Relaxed point defects in GdBiO3 (R-3)

Each is one defect in a periodic cell, named by the atoms that it adds and removes. Nearby atoms may have rearranged, and its site needn't be the most stable one. Unless it was free, the lattice is the bulk crystal's, which may come from another functional.

One O vacancy (Bi14Gd14O41), relaxed in r2SCAN:
69
Lattice="6.1032 7.0474 4.926 3.0516 -8.8093 4.926 9.1548 -1.7619 -4.926" pbc="T T T"
Gd 9.149 -1.772 -2.895
Gd 9.158 -5.28 -2.015
Gd 6.103 -0.024 -2.01
Gd 12.167 0.021 -2.03
O 10.584 -6.806 -1.179
O 9.824 -3.276 -1.152
O 7.525 -1.585 -1.169
O 4.02 -0.433 -1.171
O 10.124 -0.446 -1.166
O 12.822 2.009 -1.167
Bi 6.135 -3.533 -0.353
Bi 12.196 -3.514 -0.339
Bi 9.112 1.77 -0.338
Bi 12.194 -7.075 0.306
Bi 3.085 -1.762 0.336
Bi 12.186 3.507 0.345
Bi 9.153 -1.758 0.363
O 11.258 -4.875 1.133
O 5.518 -1.988 1.143
O 2.001 0.48 1.117
O 10.791 -9.016 1.162
O 8.535 -7.319 1.172
O 5.124 -4.802 1.176
O 7.765 -3.76 1.155
O 13.849 -3.687 1.173
O 11.556 -2.018 1.156
O 14.258 0.44 1.182
O 8.159 0.459 1.175
O 4.629 1.517 1.161
O 10.775 1.546 1.158
O 8.526 3.283 1.191
O 14.643 3.268 1.165
Gd 9.187 -5.319 2.028
Gd 3.102 -5.213 2.034
Gd 6.096 0.028 2.026
Gd 12.191 0.004 2.034
Gd 6.158 -3.512 2.893
Gd 12.194 -3.515 2.918
Gd 9.161 1.796 2.905
O 3.561 -6.83 3.611
O 10.263 -4.174 3.746
O 4.066 -4.006 3.709
O 9.751 -6.877 3.806
O 7.549 -5.078 3.757
O 13.63 -5.06 3.771
O 16.25 -3.979 3.785
O 6.65 -1.495 3.784
O 12.828 -1.513 3.779
O 4.455 0.273 3.78
O 10.609 0.294 3.783
O 7.114 1.306 3.766
O 13.228 1.294 3.764
O 9.83 3.8 3.761
O 7.542 5.418 3.777
Bi 6.136 -7.038 4.582
Bi 15.268 -1.786 4.586
Bi 6.096 3.494 4.592
Bi 8.992 -1.495 4.698
Bi 9.176 -5.223 5.257
Bi 6.056 0.008 5.29
Bi 12.227 -0.011 5.28
O 5.471 -5.508 6.074
O 8.162 -3.07 6.146
O 14.264 -3.077 6.079
O 7.744 3.295 6.073
O 10.782 -1.931 6.167
Gd 12.208 -3.504 6.924
Gd 6.093 -3.509 6.955
Gd 9.199 -1.883 7.892
